Relaxed structures from a DFT study of O at the coincidence interface of Cu(111) with Ta-terminated WC-type TaN(0001)

They can include metastable forms and reference structures, such as a clean host or a free molecule. Learned potentials proposed many of the starting structures, and made any amorphous part.

A periodic cell (Cu83N27OTa36), relaxed in r2SCAN with the first 30 atoms held:
147
Lattice="7.5849 4.3791 0 -7.5849 4.3791 0 0 0 25.7241" pbc="T T T"
N 2.486 1.462 21.23
N -0.05 2.927 21.23
N 5.007 2.927 21.23
N -2.579 4.377 21.23
N 2.478 4.377 21.23
N 7.535 4.377 21.23
N -0.042 5.841 21.23
N 5.015 5.841 21.23
N 2.478 7.306 21.23
Ta -0.865 1.463 22.699
Ta -3.431 2.9 22.699
Ta 1.626 2.899 22.699
Ta -5.96 4.403 22.699
Ta -0.904 4.404 22.699
Ta 4.153 4.404 22.699
Ta -3.393 5.842 22.699
Ta 1.664 5.842 22.699
Ta -0.902 7.279 22.699
Cu -1.906 1.466 25.014
Cu 0.795 1.462 24.975
Cu -5.442 3.501 25.014
Cu -0.385 3.5 25.014
Cu 4.672 3.501 25.014
Cu -2.908 3.8 25.014
Cu 2.149 3.8 25.014
Cu -4.434 5.844 25.014
Cu -1.733 5.841 24.975
Cu 0.622 5.845 25.014
Cu 3.324 5.841 24.975
Cu -0.38 8.179 25.014
Cu -0.498 0.748 1.367
Cu -4.235 2.891 1.365
Cu -1.746 2.899 1.36
Cu 0.822 2.892 1.369
Cu 3.31 2.899 1.359
Cu -5.564 5.057 1.364
Cu -3.024 5.124 1.368
Cu -0.506 5.057 1.363
Cu 2.03 5.124 1.368
Cu 4.55 5.056 1.365
Cu -1.706 7.27 1.367
Cu 0.782 7.279 1.361
Cu -3.019 2.14 3.428
Cu 2.039 2.142 3.434
Cu -0.492 2.156 3.435
Cu -6.826 4.34 3.432
Cu -4.287 4.339 3.424
Cu -1.762 4.336 3.431
Cu 0.77 4.338 3.432
Cu 3.289 4.335 3.433
Cu 5.825 4.337 3.425
Cu -3.019 6.534 3.431
Cu -0.488 6.519 3.432
Cu 2.038 6.534 3.43
Cu -1.77 1.398 5.489
Cu 0.758 1.404 5.499
Cu -5.564 3.593 5.484
Cu -3.032 3.587 5.485
Cu -0.503 3.59 5.506
Cu 2.022 3.586 5.504
Cu 4.551 3.587 5.494
Cu -4.292 5.778 5.493
Cu -1.766 5.775 5.49
Cu 0.765 5.779 5.498
Cu 3.287 5.776 5.493
Cu -0.509 7.965 5.492
Cu -4.317 2.843 7.538
Cu -5.567 5.037 7.541
Cu 4.542 5.022 7.549
Cu -0.519 0.646 7.554
Cu -1.781 2.834 7.558
Cu 0.744 2.845 7.586
Cu 3.279 2.831 7.564
Cu -3.032 5.022 7.555
Cu -0.502 5.039 7.563
Cu 2.016 5.019 7.572
Cu -1.785 7.211 7.558
Cu 0.749 7.226 7.556
Cu -3.085 2.09 9.586
Cu -0.533 2.065 9.636
Cu 1.991 2.116 9.635
Cu 3.286 4.243 9.637
Cu -6.8 4.306 9.604
Cu -4.326 4.281 9.598
Cu -1.742 4.279 9.601
Cu 5.787 4.28 9.622
Cu -3.075 6.436 9.637
Cu 1.972 6.438 9.608
Cu -0.554 6.508 9.631
Cu 0.75 4.283 9.689
Cu -3.015 3.591 11.611
Cu 3.257 5.712 11.61
Cu -1.962 1.326 11.71
Cu 0.774 1.413 11.73
Cu -5.513 3.388 11.709
Cu -0.486 3.409 11.719
Cu 4.733 3.353 11.72
Cu -1.844 5.625 11.746
Cu -4.45 5.683 11.702
Cu 0.49 5.791 11.721
Cu -0.397 8.141 11.669
O 2.478 4.378 12.866
Ta -0.857 1.481 14.004
Ta -3.418 2.925 14.018
Ta 1.642 2.933 13.992
Ta -5.946 4.421 14.004
Ta -0.901 4.412 14.023
Ta 4.175 4.41 14.044
Ta -3.39 5.847 14.022
Ta 1.658 5.864 14.048
Ta -0.901 7.287 13.997
N 2.483 1.484 15.473
N -0.032 2.936 15.474
N 5.014 2.944 15.487
N -2.574 4.387 15.488
N 2.484 4.389 15.498
N 7.541 4.39 15.472
N -0.033 5.858 15.489
N 5.023 5.852 15.486
N 2.481 7.32 15.486
Ta -0.883 1.47 16.905
Ta -3.414 2.93 16.909
Ta 1.642 2.929 16.91
Ta -5.944 4.392 16.905
Ta -0.883 4.39 16.909
Ta 4.175 4.391 16.92
Ta -3.416 5.852 16.909
Ta 1.641 5.854 16.921
Ta -0.884 7.313 16.907
N 2.484 1.469 18.356
N -0.044 2.928 18.356
N 5.013 2.928 18.359
N -2.573 4.388 18.355
N 2.483 4.387 18.36
N 7.541 4.388 18.355
N -0.045 5.848 18.359
N 5.014 5.849 18.359
N 2.484 7.31 18.359
Ta -0.888 1.465 19.805
Ta -3.416 2.926 19.805
Ta 1.64 2.925 19.805
Ta -5.945 4.385 19.804
Ta -0.888 4.384 19.805
Ta 4.169 4.384 19.807
Ta -3.417 5.844 19.805
Ta 1.639 5.845 19.808
Ta -0.888 7.305 19.805

A periodic cell (Cu84N27OTa36), relaxed in r2SCAN with the first 30 atoms held:
148
Lattice="7.5849 4.3791 0 -7.5849 4.3791 0 0 0 25.7241" pbc="T T T"
N 2.486 1.462 21.23
N -0.05 2.927 21.23
N 5.007 2.927 21.23
N -2.579 4.377 21.23
N 2.478 4.377 21.23
N 7.535 4.377 21.23
N -0.042 5.841 21.23
N 5.015 5.841 21.23
N 2.478 7.306 21.23
Ta -0.865 1.463 22.699
Ta -3.431 2.9 22.699
Ta 1.626 2.899 22.699
Ta -5.96 4.403 22.699
Ta -0.904 4.404 22.699
Ta 4.153 4.404 22.699
Ta -3.393 5.842 22.699
Ta 1.664 5.842 22.699
Ta -0.902 7.279 22.699
Cu -1.906 1.466 25.014
Cu 0.795 1.462 24.975
Cu -5.442 3.501 25.014
Cu -0.385 3.5 25.014
Cu 4.672 3.501 25.014
Cu -2.908 3.8 25.014
Cu 2.149 3.8 25.014
Cu -4.434 5.844 25.014
Cu -1.733 5.841 24.975
Cu 0.622 5.845 25.014
Cu 3.324 5.841 24.975
Cu -0.38 8.179 25.014
Cu -1.702 2.931 1.349
Cu 3.356 2.932 1.345
Cu 0.829 7.31 1.35
Cu -0.449 0.782 1.353
Cu -4.188 2.923 1.351
Cu 0.869 2.926 1.353
Cu -5.516 5.087 1.355
Cu -0.462 5.087 1.358
Cu 4.597 5.088 1.359
Cu -2.978 5.16 1.354
Cu 2.078 5.16 1.355
Cu -1.656 7.304 1.352
Cu -2.932 2.201 3.411
Cu -0.405 2.217 3.411
Cu 2.127 2.203 3.403
Cu -6.734 4.398 3.407
Cu -4.199 4.397 3.403
Cu -1.683 4.396 3.412
Cu 0.855 4.4 3.407
Cu 3.377 4.397 3.409
Cu 5.918 4.4 3.404
Cu -2.93 6.598 3.403
Cu -0.4 6.58 3.412
Cu 2.126 6.593 3.414
Cu -1.642 1.488 5.469
Cu 0.888 1.49 5.455
Cu -5.434 3.677 5.461
Cu -2.911 3.672 5.465
Cu -0.386 3.683 5.465
Cu 2.147 3.678 5.455
Cu 4.684 3.683 5.454
Cu -4.166 5.867 5.451
Cu -1.641 5.866 5.459
Cu 0.89 5.865 5.476
Cu 3.416 5.859 5.47
Cu -0.368 8.058 5.457
Cu -0.335 0.768 7.512
Cu -4.153 2.943 7.517
Cu -1.624 2.961 7.53
Cu 0.903 2.97 7.498
Cu 3.448 2.965 7.49
Cu -5.401 5.149 7.504
Cu -2.876 5.136 7.508
Cu 2.186 5.131 7.536
Cu 4.714 5.143 7.538
Cu -0.353 5.155 7.535
Cu -1.596 7.349 7.488
Cu 0.924 7.335 7.533
Cu -0.335 2.236 9.546
Cu 2.172 2.284 9.508
Cu -2.799 6.632 9.481
Cu -2.882 2.257 9.579
Cu -6.596 4.417 9.588
Cu -4.117 4.387 9.562
Cu -1.57 4.436 9.613
Cu 0.935 4.428 9.597
Cu 3.51 4.407 9.621
Cu 6.034 4.437 9.581
Cu 2.197 6.555 9.603
Cu -0.341 6.655 9.584
Cu -4.039 6.001 11.335
Cu -1.65 1.56 11.593
Cu 0.912 1.55 11.554
Cu 0.738 5.909 11.639
Cu -5.279 3.473 11.685
Cu -0.213 3.608 11.692
Cu 4.904 3.652 11.685
Cu -2.758 3.814 11.722
Cu 2.277 3.943 11.72
Cu -1.604 5.901 11.728
Cu 3.581 5.887 11.741
Cu -0.194 8.225 11.735
O 2.443 1.448 12.942
Ta -0.902 1.449 14.01
Ta -3.44 2.892 14.028
Ta -0.925 4.39 14.012
Ta 4.143 4.394 14.022
Ta -3.418 5.829 14.033
Ta 1.657 5.83 13.997
Ta -0.92 7.281 14.017
Ta 1.598 2.921 14.071
Ta -5.988 4.363 14.074
N 2.468 1.455 15.519
N -0.068 2.924 15.494
N 4.991 2.909 15.488
N -2.594 4.38 15.488
N 2.457 4.371 15.496
N 7.517 4.365 15.497
N -0.058 5.835 15.479
N 4.999 5.833 15.491
N 2.458 7.297 15.498
Ta -0.902 1.456 16.913
Ta -3.43 2.917 16.916
Ta 1.624 2.919 16.932
Ta -5.961 4.372 16.932
Ta -0.902 4.378 16.913
Ta 4.154 4.373 16.914
Ta -3.428 5.836 16.925
Ta 1.624 5.835 16.912
Ta -0.902 7.293 16.914
N 2.474 1.458 18.369
N -0.059 2.918 18.364
N 5.001 2.919 18.363
N -2.584 4.377 18.363
N 2.473 4.38 18.364
N 7.526 4.378 18.365
N -0.055 5.837 18.36
N 5.002 5.837 18.359
N 2.473 7.295 18.365
Ta -0.895 1.46 19.808
Ta -3.422 2.92 19.808
Ta 1.634 2.92 19.812
Ta -5.951 4.378 19.812
Ta -0.894 4.379 19.808
Ta 4.163 4.379 19.808
Ta -3.423 5.839 19.811
Ta 1.633 5.839 19.808
Ta -0.894 7.299 19.808

A periodic cell (Cu84N27OTa36), relaxed in r2SCAN with the first 30 atoms held:
148
Lattice="7.5849 4.3791 0 -7.5849 4.3791 0 0 0 25.7241" pbc="T T T"
N 2.486 1.462 21.23
N -0.05 2.927 21.23
N 5.007 2.927 21.23
N -2.579 4.377 21.23
N 2.478 4.377 21.23
N 7.535 4.377 21.23
N -0.042 5.841 21.23
N 5.015 5.841 21.23
N 2.478 7.306 21.23
Ta -0.865 1.463 22.699
Ta -3.431 2.9 22.699
Ta 1.626 2.899 22.699
Ta -5.96 4.403 22.699
Ta -0.904 4.404 22.699
Ta 4.153 4.404 22.699
Ta -3.393 5.842 22.699
Ta 1.664 5.842 22.699
Ta -0.902 7.279 22.699
Cu -1.906 1.466 25.014
Cu 0.795 1.462 24.975
Cu -5.442 3.501 25.014
Cu -0.385 3.5 25.014
Cu 4.672 3.501 25.014
Cu -2.908 3.8 25.014
Cu 2.149 3.8 25.014
Cu -4.434 5.844 25.014
Cu -1.733 5.841 24.975
Cu 0.622 5.845 25.014
Cu 3.324 5.841 24.975
Cu -0.38 8.179 25.014
Cu -0.489 0.773 1.357
Cu -4.224 2.917 1.357
Cu -1.737 2.923 1.352
Cu 0.832 2.916 1.361
Cu 3.32 2.924 1.351
Cu -5.555 5.081 1.359
Cu -0.498 5.08 1.358
Cu 4.557 5.081 1.361
Cu -3.015 5.152 1.36
Cu 2.041 5.151 1.358
Cu -1.696 7.296 1.359
Cu 0.791 7.302 1.351
Cu -3 2.188 3.418
Cu -0.474 2.2 3.418
Cu 2.058 2.186 3.419
Cu -6.807 4.382 3.414
Cu -4.268 4.385 3.412
Cu -1.748 4.381 3.419
Cu 0.787 4.383 3.412
Cu 3.306 4.381 3.42
Cu 5.843 4.385 3.412
Cu -3.001 6.582 3.419
Cu -0.471 6.565 3.414
Cu 2.056 6.581 3.414
Cu -1.742 1.466 5.475
Cu 0.787 1.462 5.471
Cu 2.047 3.65 5.479
Cu -5.535 3.658 5.468
Cu -3.007 3.655 5.476
Cu -0.478 3.655 5.476
Cu 4.576 3.66 5.478
Cu -4.264 5.845 5.477
Cu -1.739 5.845 5.47
Cu 0.79 5.843 5.467
Cu 3.313 5.845 5.471
Cu -0.482 8.031 5.469
Cu -0.479 0.728 7.525
Cu -4.278 2.93 7.527
Cu -1.743 2.926 7.543
Cu 0.776 2.91 7.533
Cu 3.314 2.926 7.546
Cu -5.528 5.123 7.528
Cu -2.989 5.115 7.532
Cu -0.47 5.12 7.525
Cu 2.053 5.106 7.528
Cu 4.57 5.131 7.532
Cu -1.752 7.306 7.529
Cu 0.785 7.306 7.522
Cu -0.5 2.149 9.608
Cu -3.037 2.239 9.611
Cu 2.027 2.221 9.614
Cu 0.79 4.347 9.56
Cu -6.763 4.394 9.576
Cu -4.24 4.413 9.56
Cu -1.693 4.392 9.608
Cu 3.345 4.394 9.611
Cu 5.804 4.402 9.56
Cu -3.017 6.545 9.612
Cu 2.036 6.54 9.578
Cu -0.503 6.605 9.579
Cu -5.374 3.613 11.542
Cu 0.666 5.728 11.548
Cu -0.521 8.197 11.544
Cu 0.765 1.443 11.736
Cu -1.919 1.466 11.699
Cu -0.391 3.503 11.693
Cu 4.647 3.506 11.688
Cu -2.92 3.811 11.696
Cu 2.146 3.793 11.69
Cu -1.711 5.841 11.735
Cu -4.436 5.863 11.693
Cu 3.304 5.877 11.735
O 0.793 7.302 13.187
Ta -0.876 1.488 14.022
Ta -3.405 2.895 14.022
Ta 1.622 2.898 14.03
Ta -0.921 4.383 14.022
Ta 4.152 4.407 14.031
Ta -5.865 4.516 14.003
Ta 1.713 5.705 14.004
Ta -3.391 5.841 14.031
Ta -1.049 7.304 14.002
N 2.492 1.471 15.521
N -0.05 2.928 15.498
N 4.994 2.929 15.521
N -2.581 4.378 15.499
N 2.481 4.367 15.521
N 7.536 4.391 15.472
N -0.056 5.838 15.472
N 5.013 5.84 15.499
N 2.487 7.298 15.472
Ta -0.889 1.462 16.913
Ta -3.419 2.921 16.914
Ta 1.64 2.922 16.927
Ta -5.948 4.378 16.904
Ta -0.891 4.383 16.913
Ta 4.165 4.38 16.927
Ta -3.42 5.843 16.927
Ta 1.634 5.844 16.904
Ta -0.887 7.303 16.904
N 2.48 1.461 18.365
N -0.049 2.923 18.364
N 5.011 2.923 18.365
N -2.576 4.38 18.364
N 2.479 4.383 18.365
N 7.539 4.38 18.355
N -0.047 5.844 18.355
N 5.01 5.842 18.364
N 2.478 7.301 18.355
Ta -0.89 1.462 19.807
Ta -3.419 2.922 19.807
Ta 1.638 2.922 19.811
Ta -5.947 4.38 19.805
Ta -0.89 4.381 19.807
Ta 4.167 4.381 19.811
Ta -3.419 5.841 19.811
Ta 1.637 5.841 19.805
Ta -0.889 7.301 19.805

A periodic cell (Cu84N27OTa36), relaxed in r2SCAN with the first 30 atoms held:
148
Lattice="7.5849 4.3791 0 -7.5849 4.3791 0 0 0 25.7241" pbc="T T T"
N 2.486 1.462 21.23
N -0.05 2.927 21.23
N 5.007 2.927 21.23
N -2.579 4.377 21.23
N 2.478 4.377 21.23
N 7.535 4.377 21.23
N -0.042 5.841 21.23
N 5.015 5.841 21.23
N 2.478 7.306 21.23
Ta -0.865 1.463 22.699
Ta -3.431 2.9 22.699
Ta 1.626 2.899 22.699
Ta -5.96 4.403 22.699
Ta -0.904 4.404 22.699
Ta 4.153 4.404 22.699
Ta -3.393 5.842 22.699
Ta 1.664 5.842 22.699
Ta -0.902 7.279 22.699
Cu -1.906 1.466 25.014
Cu 0.795 1.462 24.975
Cu -5.442 3.501 25.014
Cu -0.385 3.5 25.014
Cu 4.672 3.501 25.014
Cu -2.908 3.8 25.014
Cu 2.149 3.8 25.014
Cu -4.434 5.844 25.014
Cu -1.733 5.841 24.975
Cu 0.622 5.845 25.014
Cu 3.324 5.841 24.975
Cu -0.38 8.179 25.014
Cu -0.486 0.769 1.359
Cu -4.221 2.916 1.359
Cu -1.734 2.921 1.352
Cu 0.835 2.914 1.358
Cu 3.322 2.921 1.352
Cu -5.551 5.077 1.36
Cu -3.015 5.149 1.36
Cu -0.496 5.078 1.358
Cu 2.043 5.149 1.357
Cu 4.562 5.078 1.359
Cu -1.694 7.294 1.359
Cu 0.794 7.3 1.352
Cu -2.993 2.183 3.416
Cu -0.467 2.197 3.416
Cu 2.061 2.182 3.415
Cu -6.802 4.376 3.417
Cu -4.264 4.38 3.42
Cu -1.745 4.379 3.416
Cu 0.793 4.38 3.408
Cu 3.313 4.378 3.417
Cu 5.849 4.38 3.417
Cu -2.996 6.578 3.416
Cu -0.467 6.562 3.417
Cu 2.062 6.576 3.415
Cu -1.729 1.461 5.477
Cu 0.793 1.454 5.472
Cu -5.53 3.649 5.475
Cu -2.999 3.648 5.476
Cu 2.055 3.647 5.467
Cu -0.472 3.652 5.467
Cu 4.583 3.653 5.478
Cu -4.262 5.841 5.475
Cu -1.739 5.841 5.473
Cu 0.797 5.839 5.466
Cu 3.326 5.84 5.472
Cu -0.474 8.023 5.479
Cu -0.464 0.712 7.537
Cu -4.262 2.922 7.533
Cu -1.731 2.924 7.536
Cu 0.785 2.919 7.517
Cu 3.317 2.922 7.535
Cu -5.523 5.107 7.532
Cu -3.001 5.108 7.533
Cu -0.466 5.118 7.516
Cu 2.064 5.103 7.516
Cu 4.6 5.124 7.537
Cu -1.753 7.302 7.539
Cu 0.795 7.295 7.536
Cu -0.478 2.131 9.57
Cu -3.008 2.233 9.613
Cu 2.024 2.194 9.569
Cu -6.747 4.366 9.612
Cu -4.261 4.379 9.613
Cu -1.711 4.407 9.569
Cu 0.796 4.379 9.576
Cu 3.379 4.401 9.568
Cu 5.852 4.379 9.627
Cu -3.029 6.539 9.613
Cu 2.072 6.536 9.569
Cu -0.516 6.605 9.57
Cu -0.511 3.505 11.543
Cu 2.212 3.681 11.542
Cu 0.694 5.947 11.541
Cu -1.907 1.456 11.704
Cu 0.758 1.49 11.727
Cu -5.408 3.5 11.694
Cu 4.681 3.5 11.705
Cu -2.925 3.824 11.694
Cu -4.448 5.81 11.693
Cu 3.317 5.792 11.727
Cu -1.688 5.857 11.727
Cu -0.38 8.18 11.705
O 0.793 4.383 13.197
Ta -0.874 1.435 14.024
Ta 1.717 2.787 14.005
Ta -3.433 2.897 14.028
Ta -5.963 4.405 14.027
Ta -1.049 4.377 14.006
Ta 4.179 4.409 14.025
Ta -3.392 5.842 14.027
Ta 1.714 5.978 14.005
Ta -0.923 7.299 14.024
N 2.492 1.453 15.519
N -0.049 2.913 15.474
N 5.004 2.926 15.499
N -2.591 4.375 15.52
N 2.488 4.385 15.474
N 7.535 4.376 15.499
N -0.056 5.846 15.474
N 5.013 5.843 15.499
N 2.482 7.316 15.519
Ta -0.89 1.462 16.914
Ta -3.42 2.923 16.927
Ta 1.637 2.926 16.904
Ta -5.945 4.381 16.926
Ta -0.887 4.379 16.904
Ta 4.165 4.382 16.914
Ta -3.421 5.839 16.926
Ta 1.634 5.839 16.904
Ta -0.892 7.3 16.914
N 2.48 1.464 18.365
N -0.046 2.924 18.355
N 5.009 2.922 18.364
N -2.575 4.381 18.365
N 2.478 4.382 18.355
N 7.536 4.381 18.364
N -0.047 5.839 18.355
N 5.01 5.841 18.364
N 2.479 7.3 18.365
Ta -0.89 1.462 19.807
Ta -3.418 2.921 19.811
Ta 1.638 2.922 19.805
Ta -5.947 4.381 19.81
Ta -0.89 4.381 19.805
Ta 4.166 4.381 19.808
Ta -3.419 5.841 19.811
Ta 1.637 5.841 19.805
Ta -0.89 7.301 19.807

A periodic cell (Cu84N27OTa36), relaxed in r2SCAN with the first 30 atoms held:
148
Lattice="7.5849 4.3791 0 -7.5849 4.3791 0 0 0 25.7241" pbc="T T T"
N 2.486 1.462 21.23
N -0.05 2.927 21.23
N 5.007 2.927 21.23
N -2.579 4.377 21.23
N 2.478 4.377 21.23
N 7.535 4.377 21.23
N -0.042 5.841 21.23
N 5.015 5.841 21.23
N 2.478 7.306 21.23
Ta -0.865 1.463 22.699
Ta -3.431 2.9 22.699
Ta 1.626 2.899 22.699
Ta -5.96 4.403 22.699
Ta -0.904 4.404 22.699
Ta 4.153 4.404 22.699
Ta -3.393 5.842 22.699
Ta 1.664 5.842 22.699
Ta -0.902 7.279 22.699
Cu -1.906 1.466 25.014
Cu 0.795 1.462 24.975
Cu -5.442 3.501 25.014
Cu -0.385 3.5 25.014
Cu 4.672 3.501 25.014
Cu -2.908 3.8 25.014
Cu 2.149 3.8 25.014
Cu -4.434 5.844 25.014
Cu -1.733 5.841 24.975
Cu 0.622 5.845 25.014
Cu 3.324 5.841 24.975
Cu -0.38 8.179 25.014
Cu -1.731 2.921 1.347
Cu 3.328 2.922 1.347
Cu 0.799 7.298 1.348
Cu -0.481 0.77 1.352
Cu -4.218 2.914 1.355
Cu 0.841 2.914 1.352
Cu -5.548 5.077 1.353
Cu -0.492 5.077 1.356
Cu 2.048 5.149 1.355
Cu 4.566 5.078 1.356
Cu -3.009 5.15 1.355
Cu -1.687 7.293 1.354
Cu -2.989 2.183 3.411
Cu -0.461 2.198 3.402
Cu 2.072 2.182 3.403
Cu -6.794 4.375 3.404
Cu -4.258 4.38 3.403
Cu -1.74 4.378 3.411
Cu 0.8 4.377 3.403
Cu 3.322 4.378 3.412
Cu 5.858 4.38 3.404
Cu -2.986 6.578 3.41
Cu -0.458 6.558 3.41
Cu 2.069 6.573 3.41
Cu 0.804 1.457 5.444
Cu -1.723 1.462 5.456
Cu -5.52 3.646 5.456
Cu -2.997 3.649 5.467
Cu -0.465 3.65 5.457
Cu 2.07 3.646 5.457
Cu 4.602 3.655 5.466
Cu -4.247 5.841 5.456
Cu -1.724 5.836 5.468
Cu 0.808 5.83 5.465
Cu 3.333 5.837 5.471
Cu -0.46 8.02 5.457
Cu -0.454 0.721 7.492
Cu -4.267 2.918 7.527
Cu -1.735 2.925 7.512
Cu 0.801 2.917 7.492
Cu 3.349 2.926 7.512
Cu -5.509 5.112 7.491
Cu -2.988 5.108 7.522
Cu -0.455 5.103 7.521
Cu 2.079 5.09 7.527
Cu 4.612 5.121 7.527
Cu -1.718 7.298 7.522
Cu 0.808 7.28 7.512
Cu -0.498 2.177 9.518
Cu 2.088 2.226 9.515
Cu -6.745 4.341 9.515
Cu -3.025 2.226 9.59
Cu -4.254 4.383 9.583
Cu -1.704 4.391 9.581
Cu 0.808 4.361 9.583
Cu 3.395 4.391 9.591
Cu 5.88 4.375 9.584
Cu -2.975 6.545 9.583
Cu 2.06 6.509 9.592
Cu -0.475 6.567 9.58
Cu 0.812 1.453 11.39
Cu -1.873 1.445 11.634
Cu -5.424 3.514 11.645
Cu -0.406 3.543 11.631
Cu 2.157 3.775 11.639
Cu -4.355 5.842 11.623
Cu -0.379 8.106 11.627
Cu 4.694 3.516 11.686
Cu -2.907 3.777 11.679
Cu -1.717 5.833 11.719
Cu 0.66 5.817 11.673
Cu 3.338 5.834 11.734
O 0.796 1.462 13.333
Ta -1.036 1.464 14.035
Ta -3.429 2.906 14.02
Ta 1.705 3.05 14.036
Ta -5.878 4.256 14.037
Ta -0.913 4.419 14.013
Ta 4.154 4.398 14.022
Ta -3.376 5.841 14.01
Ta 1.656 5.843 14.02
Ta -0.915 7.265 14.011
N 2.499 1.463 15.489
N -0.059 2.94 15.49
N 5.005 2.927 15.495
N -2.579 4.378 15.495
N 2.484 4.391 15.527
N 7.526 4.365 15.489
N -0.045 5.842 15.495
N 4.997 5.842 15.527
N 2.484 7.293 15.527
Ta -0.888 1.462 16.914
Ta -3.42 2.921 16.929
Ta 1.635 2.919 16.914
Ta -5.95 4.385 16.914
Ta -0.892 4.383 16.914
Ta 4.165 4.383 16.929
Ta -3.419 5.842 16.913
Ta 1.638 5.842 16.929
Ta -0.892 7.301 16.913
N 2.479 1.462 18.36
N -0.048 2.921 18.36
N 5.009 2.922 18.365
N -2.576 4.382 18.365
N 2.479 4.381 18.369
N 7.537 4.383 18.36
N -0.049 5.842 18.365
N 5.01 5.842 18.369
N 2.479 7.302 18.369
Ta -0.891 1.462 19.808
Ta -3.418 2.923 19.812
Ta 1.638 2.922 19.808
Ta -5.947 4.381 19.808
Ta -0.89 4.381 19.808
Ta 4.167 4.38 19.812
Ta -3.419 5.841 19.808
Ta 1.637 5.841 19.812
Ta -0.89 7.301 19.808

A periodic cell (Cu83N27OTa36), relaxed in r2SCAN with the first 30 atoms held:
147
Lattice="7.5849 4.3791 0 -7.5849 4.3791 0 0 0 25.7241" pbc="T T T"
N 2.486 1.462 21.23
N -0.05 2.927 21.23
N 5.007 2.927 21.23
N -2.579 4.377 21.23
N 2.478 4.377 21.23
N 7.535 4.377 21.23
N -0.042 5.841 21.23
N 5.015 5.841 21.23
N 2.478 7.306 21.23
Ta -0.865 1.463 22.699
Ta -3.431 2.9 22.699
Ta 1.626 2.899 22.699
Ta -5.96 4.403 22.699
Ta -0.904 4.404 22.699
Ta 4.153 4.404 22.699
Ta -3.393 5.842 22.699
Ta 1.664 5.842 22.699
Ta -0.902 7.279 22.699
Cu -1.906 1.466 25.014
Cu 0.795 1.462 24.975
Cu -5.442 3.501 25.014
Cu -0.385 3.5 25.014
Cu 4.672 3.501 25.014
Cu -2.908 3.8 25.014
Cu 2.149 3.8 25.014
Cu -4.434 5.844 25.014
Cu -1.733 5.841 24.975
Cu 0.622 5.845 25.014
Cu 3.324 5.841 24.975
Cu -0.38 8.179 25.014
Cu -0.482 0.77 1.366
Cu -4.219 2.916 1.364
Cu -1.732 2.922 1.359
Cu 0.837 2.915 1.366
Cu 3.325 2.922 1.359
Cu -5.549 5.08 1.367
Cu -3.01 5.149 1.366
Cu -0.492 5.08 1.367
Cu 2.046 5.149 1.364
Cu 4.565 5.079 1.365
Cu -1.692 7.294 1.366
Cu 0.797 7.301 1.359
Cu -2.99 2.183 3.428
Cu -0.463 2.199 3.431
Cu 2.066 2.184 3.431
Cu -6.797 4.379 3.432
Cu -4.26 4.382 3.426
Cu -1.739 4.379 3.432
Cu 0.797 4.381 3.426
Cu 3.316 4.38 3.429
Cu 5.854 4.381 3.426
Cu -2.992 6.577 3.431
Cu -0.463 6.565 3.431
Cu 2.066 6.578 3.428
Cu -1.726 1.462 5.492
Cu 0.799 1.461 5.493
Cu -2.995 3.647 5.489
Cu 2.061 3.648 5.493
Cu -5.524 3.654 5.493
Cu -0.465 3.654 5.496
Cu 4.589 3.653 5.489
Cu -4.255 5.839 5.495
Cu -1.73 5.84 5.495
Cu 0.802 5.841 5.488
Cu 3.327 5.84 5.488
Cu -0.469 8.028 5.496
Cu 4.6 5.118 7.55
Cu -0.457 0.724 7.558
Cu -4.265 2.923 7.551
Cu -1.727 2.922 7.557
Cu 0.791 2.92 7.558
Cu 3.329 2.921 7.557
Cu -5.515 5.12 7.558
Cu -2.987 5.099 7.556
Cu -0.454 5.121 7.556
Cu 2.069 5.102 7.551
Cu -1.74 7.303 7.557
Cu 0.8 7.301 7.557
Cu -0.478 2.14 9.627
Cu -3.023 2.229 9.608
Cu 2.03 2.228 9.626
Cu -6.732 4.393 9.626
Cu -4.261 4.386 9.626
Cu -1.68 4.386 9.618
Cu 0.8 4.37 9.625
Cu 3.38 4.388 9.608
Cu 5.868 4.381 9.626
Cu -3.009 6.527 9.62
Cu 2.047 6.524 9.609
Cu -0.491 6.606 9.619
Cu -1.929 1.452 11.666
Cu -5.412 3.478 11.67
Cu -0.333 3.455 11.676
Cu 4.677 3.5 11.694
Cu -2.897 3.792 11.692
Cu 2.166 3.825 11.669
Cu -4.49 5.824 11.676
Cu -1.727 5.839 11.735
Cu 0.632 5.842 11.69
Cu 3.329 5.839 11.743
Cu -0.353 8.237 11.677
O 0.795 1.463 13.064
Ta -0.966 1.462 14.009
Ta -3.43 2.904 14.021
Ta 1.675 2.988 14.009
Ta -5.91 4.316 14.008
Ta -0.908 4.413 14.005
Ta 4.156 4.4 14.021
Ta -3.382 5.84 14.004
Ta 1.659 5.84 14.02
Ta -0.909 7.27 14.004
N 2.488 1.462 15.476
N -0.052 2.929 15.476
N 5.007 2.926 15.486
N -2.578 4.378 15.486
N 2.483 4.386 15.513
N 7.533 4.375 15.476
N -0.044 5.841 15.486
N 5.004 5.842 15.512
N 2.482 7.297 15.512
Ta -0.89 1.462 16.905
Ta -3.42 2.921 16.918
Ta 1.637 2.921 16.905
Ta -5.948 4.382 16.905
Ta -0.891 4.382 16.906
Ta 4.166 4.383 16.918
Ta -3.418 5.841 16.906
Ta 1.639 5.841 16.918
Ta -0.891 7.3 16.906
N 2.48 1.462 18.353
N -0.047 2.921 18.353
N 5.009 2.921 18.359
N -2.576 4.382 18.359
N 2.48 4.381 18.362
N 7.538 4.382 18.353
N -0.049 5.841 18.359
N 5.01 5.841 18.362
N 2.48 7.302 18.362
Ta -0.89 1.462 19.804
Ta -3.418 2.922 19.808
Ta 1.638 2.922 19.804
Ta -5.947 4.381 19.804
Ta -0.89 4.381 19.804
Ta 4.167 4.38 19.808
Ta -3.419 5.841 19.804
Ta 1.637 5.841 19.808
Ta -0.89 7.301 19.804
